Relaxed crystal structures

CrMn7Si2B3 (Pmmn), relaxed in r2SCAN:
{"group": "Pmmn", "origin": 2, "cell": {"a": 2.926, "b": 15.24, "c": 6.196}, "sites": [["Mn", "2a", 0.25, 0.25, 0.0586], ["Cr", "2b", 0.25, 0.75, 0.3008], ["Mn", "4e", 0.25, 0.0298, 0.1953], ["Mn", "4e", 0.25, 0.1084, 0.6471], ["Mn", "4e", 0.25, 0.6645, 0.6631], ["Si", "4e", 0.25, 0.621, 0.0337], ["B", "2a", 0.25, 0.25, 0.4412], ["B", "4e", 0.25, 0.5304, 0.5388]]}

Mo2Mn6Si2B3 (Pmmn), relaxed in r2SCAN:
{"group": "Pmmn", "origin": 2, "cell": {"a": 3.091, "b": 15.516, "c": 6.233}, "sites": [["Mn", "2a", 0.25, 0.25, 0.0606], ["Mn", "2b", 0.25, 0.75, 0.2894], ["Mn", "4e", 0.25, 0.0318, 0.189], ["Mo", "4e", 0.25, 0.1097, 0.6599], ["Mn", "4e", 0.25, 0.6653, 0.6551], ["Si", "4e", 0.25, 0.6259, 0.0212], ["B", "2a", 0.25, 0.25, 0.4653], ["B", "4e", 0.25, 0.5289, 0.531]]}

Mn8Ge2B3 (Pmmn), relaxed in r2SCAN:
{"group": "Pmmn", "origin": 2, "cell": {"a": 3.013, "b": 15.412, "c": 6.463}, "sites": [["Mn", "2a", 0.25, 0.25, 0.0812], ["Mn", "2b", 0.25, 0.75, 0.2885], ["Mn", "4e", 0.25, 0.0319, 0.2099], ["Mn", "4e", 0.25, 0.1065, 0.6416], ["Mn", "4e", 0.25, 0.6647, 0.6536], ["Ge", "4e", 0.25, 0.622, 0.0398], ["B", "2a", 0.25, 0.25, 0.4761], ["B", "4e", 0.25, 0.5299, 0.5308]]}

LiMn31Si8B12 (Pm), relaxed in r2SCAN:
{"group": "Pm", "cell": {"a": 15.215, "b": 6.002, "c": 6.198, "beta": 90.09}, "sites": [["Li", "1a", 0.0293, 0, 0.1915], ["Mn", "1a", 0.2496, 0, 0.0571], ["Mn", "1a", 0.75, 0, 0.2972], ["Mn", "1a", 0.4709, 0, 0.188], ["Mn", "1a", 0.1063, 0, 0.6404], ["Mn", "1a", 0.394, 0, 0.6412], ["Mn", "1a", 0.6634, 0, 0.6621], ["Mn", "1a", 0.8374, 0, 0.6639], ["Si", "1a", 0.6245, 0, 0.0428], ["Si", "1a", 0.873, 0, 0.0432], ["B", "1a", 0.2485, 0, 0.4544], ["B", "1a", 0.5299, 0, 0.5338], ["B", "1a", 0.9718, 0, 0.5373], ["Mn", "1b", 0.0294, 0.5, 0.1909], ["Mn", "1b", 0.2499, 0.5, 0.0595], ["Mn", "1b", 0.7513, 0.5, 0.2965], ["Mn", "1b", 0.4708, 0.5, 0.187], ["Mn", "1b", 0.1072, 0.5, 0.6393], ["Mn", "1b", 0.3939, 0.5, 0.6417], ["Mn", "1b", 0.6636, 0.5, 0.662], ["Mn", "1b", 0.8376, 0.5, 0.665], ["Si", "1b", 0.6247, 0.5, 0.0432], ["Si", "1b", 0.8774, 0.5, 0.0459], ["B", "1b", 0.2493, 0.5, 0.4555], ["B", "1b", 0.5299, 0.5, 0.5337], ["B", "1b", 0.9703, 0.5, 0.5378], ["Mn", "2c", 0.7495, 0.2499, 0.94], ["Mn", "2c", 0.2501, 0.2501, 0.6994], ["Mn", "2c", 0.9712, 0.2492, 0.8131], ["Mn", "2c", 0.529, 0.2499, 0.8094], ["Mn", "2c", 0.8957, 0.2472, 0.356], ["Mn", "2c", 0.606, 0.2501, 0.3549], ["Mn", "2c", 0.3364, 0.2497, 0.334], ["Mn", "2c", 0.1616, 0.2475, 0.3335], ["Si", "2c", 0.3751, 0.2491, 0.9541], ["Si", "2c", 0.1256, 0.2521, 0.9516], ["B", "2c", 0.7503, 0.2503, 0.5415], ["B", "2c", 0.4701, 0.2501, 0.4628], ["B", "2c", 0.0301, 0.2523, 0.4725]]}

ScMn31Si8B12 (Pm), relaxed in r2SCAN:
{"group": "Pm", "cell": {"a": 15.262, "b": 6.037, "c": 6.211, "beta": 90.21}, "sites": [["Sc", "1a", 0.0348, 0, 0.1782], ["Mn", "1a", 0.2457, 0, 0.055], ["Mn", "1a", 0.7485, 0, 0.2981], ["Mn", "1a", 0.4717, 0, 0.1885], ["Mn", "1a", 0.1075, 0, 0.6504], ["Mn", "1a", 0.3947, 0, 0.6401], ["Mn", "1a", 0.6628, 0, 0.6621], ["Mn", "1a", 0.8357, 0, 0.6626], ["Si", "1a", 0.624, 0, 0.0426], ["Si", "1a", 0.8688, 0, 0.041], ["B", "1a", 0.249, 0, 0.4545], ["B", "1a", 0.5299, 0, 0.5335], ["B", "1a", 0.9702, 0, 0.5424], ["Mn", "1b", 0.0284, 0.5, 0.1948], ["Mn", "1b", 0.2564, 0.5, 0.0607], ["Mn", "1b", 0.75, 0.5, 0.297], ["Mn", "1b", 0.4703, 0.5, 0.1858], ["Mn", "1b", 0.1086, 0.5, 0.6302], ["Mn", "1b", 0.3944, 0.5, 0.6418], ["Mn", "1b", 0.6628, 0.5, 0.6617], ["Mn", "1b", 0.8362, 0.5, 0.6659], ["Si", "1b", 0.624, 0.5, 0.0429], ["Si", "1b", 0.8752, 0.5, 0.0457], ["B", "1b", 0.2541, 0.5, 0.456], ["B", "1b", 0.5298, 0.5, 0.5328], ["B", "1b", 0.9704, 0.5, 0.5386], ["Mn", "2c", 0.7477, 0.2511, 0.9398], ["Mn", "2c", 0.2521, 0.2506, 0.698], ["Mn", "2c", 0.9705, 0.251, 0.8126], ["Mn", "2c", 0.529, 0.25, 0.8092], ["Mn", "2c", 0.8938, 0.25, 0.3581], ["Mn", "2c", 0.6055, 0.2503, 0.3545], ["Mn", "2c", 0.3373, 0.2459, 0.3331], ["Mn", "2c", 0.1648, 0.2545, 0.3357], ["Si", "2c", 0.3759, 0.2444, 0.9535], ["Si", "2c", 0.1297, 0.2771, 0.9457], ["B", "2c", 0.749, 0.2505, 0.5421], ["B", "2c", 0.4704, 0.2501, 0.4628], ["B", "2c", 0.03, 0.2534, 0.477]]}
